Relaxed surfaces of PtLiSb (F-43m)

Miller indices refer to the conventional cell with roughly a = 6.1 Å. A slab's termination, or an adsorbate's site, needn't be the most stable one. Unless it was free, the lattice is the bulk crystal's, which may come from another functional.

A (110) slab (4 Li, 4 Pt and 4 Sb atoms), relaxed in RPBE:
12
Lattice="4.4151 0 0 0 6.2438 0 0 0 20.9026" pbc="T T F"
Li 2.208 1.539 7.094
Sb 2.208 4.761 7.117
Pt 0 6.144 7.379
Pt 2.208 3.16 9.231
Sb 0 1.57 9.412
Li 0 4.679 9.463
Li 2.208 1.558 11.44
Sb 2.208 4.692 11.491
Pt 0 0.038 11.672
Pt 2.208 3.022 13.524
Sb 0 1.639 13.785
Li 0 4.66 13.809

A (110) slab with H added as an adsorbate (1 H, 8 Li, 8 Pt and 8 Sb atoms), relaxed in RPBE with the first 12 atoms held:
25
Lattice="4.4151 6.2438 0 -4.4151 6.2438 0 0 0 20.9026" pbc="T T F"
Li -2.208 7.782 5.844
Li 2.208 7.782 5.844
Sb -2.208 4.761 5.867
Sb 2.208 4.761 5.867
Pt 0 6.144 6.129
Pt 0 12.388 6.129
Pt -2.208 3.16 7.981
Pt 2.208 3.16 7.981
Sb 0 1.57 8.162
Li 0 4.679 8.213
Sb 0 7.814 8.162
Li 0 10.923 8.213
Sb -2.208 4.741 10.204
Li -2.208 7.809 10.225
Li 2.207 7.798 10.179
Sb 2.207 4.604 10.315
Pt 0.018 6.267 10.411
Pt 4.397 6.267 10.41
Pt -2.207 3.125 12.248
Sb -0.11 1.618 12.51
Li 0.1 4.641 12.537
Sb 0.111 7.862 12.51
Pt -2.207 9.126 12.496
Li -0.099 10.885 12.537
H -2.207 8.398 13.928

A (110) slab with H added as an adsorbate (1 H, 8 Li, 8 Pt and 8 Sb atoms), relaxed in RPBE with the first 12 atoms held:
25
Lattice="4.4151 6.2438 0 -4.4151 6.2438 0 0 0 20.9026" pbc="T T F"
Li -2.208 7.782 5.844
Li 2.208 7.782 5.844
Sb -2.208 4.761 5.867
Sb 2.208 4.761 5.867
Pt 0 6.144 6.129
Pt 0 12.388 6.129
Pt -2.208 3.16 7.981
Pt 2.208 3.16 7.981
Sb 0 1.57 8.162
Li 0 4.679 8.213
Sb 0 7.814 8.162
Li 0 10.923 8.213
Sb 2.208 4.691 10.25
Li 2.208 7.793 10.194
Sb -2.208 4.673 10.264
Li -2.208 7.86 10.271
Pt 0.008 0.018 10.396
Pt -0.008 6.262 10.396
Pt 2.208 9.254 12.288
Sb 0.069 1.697 12.448
Sb -0.069 7.94 12.448
Pt 2.208 3.251 12.503
Li 0.057 4.79 12.727
Li -0.057 11.034 12.727
H 2.208 4.614 13.444

A (110) slab with CO added as an adsorbate (1 C, 8 Li, 1 O, 8 Pt and 8 Sb atoms), relaxed in RPBE with the first 12 atoms held:
26
Lattice="4.4151 6.2438 0 -4.4151 6.2438 0 0 0 20.9026" pbc="T T F"
Li -2.208 7.782 5.844
Li 2.208 7.782 5.844
Sb -2.208 4.761 5.867
Sb 2.208 4.761 5.867
Pt 0 6.144 6.129
Pt 0 12.388 6.129
Pt -2.208 3.16 7.981
Pt 2.208 3.16 7.981
Sb 0 1.57 8.162
Li 0 4.679 8.213
Sb 0 7.814 8.162
Li 0 10.923 8.213
Li 2.207 7.76 10.159
Sb -2.208 4.664 10.268
Sb 2.208 4.683 10.274
Pt 0.019 0.027 10.392
Pt -0.019 6.271 10.392
Li -2.207 7.946 10.361
Pt 2.207 9.184 12.25
Sb 0.097 1.707 12.427
Sb -0.097 7.951 12.427
Li -0.104 4.722 12.606
Li 0.104 10.966 12.606
Pt 2.207 3.359 12.724
C 2.208 4.442 14.282
O 2.208 5.028 15.292

A (110) slab (8 Li, 8 Pt and 8 Sb atoms), relaxed in RPBE with the first 12 atoms held:
24
Lattice="4.4151 6.2438 0 -4.4151 6.2438 0 0 0 20.9026" pbc="T T F"
Li -2.208 7.782 5.844
Li 2.208 7.782 5.844
Sb -2.208 4.761 5.867
Sb 2.208 4.761 5.867
Pt 0 6.144 6.129
Pt 0 12.388 6.129
Pt -2.208 3.16 7.981
Pt 2.208 3.16 7.981
Sb 0 1.57 8.162
Li 0 4.679 8.213
Sb 0 7.814 8.162
Li 0 10.923 8.213
Sb -2.208 4.691 10.246
Sb 2.208 4.693 10.245
Li -2.208 7.803 10.197
Li 2.208 7.803 10.196
Pt 0 0.041 10.416
Pt 0 6.285 10.416
Pt -2.208 9.267 12.28
Pt 2.207 9.262 12.28
Sb 0.001 1.638 12.538
Sb -0.001 7.882 12.538
Li -0.006 4.659 12.557
Li 0.006 10.903 12.557
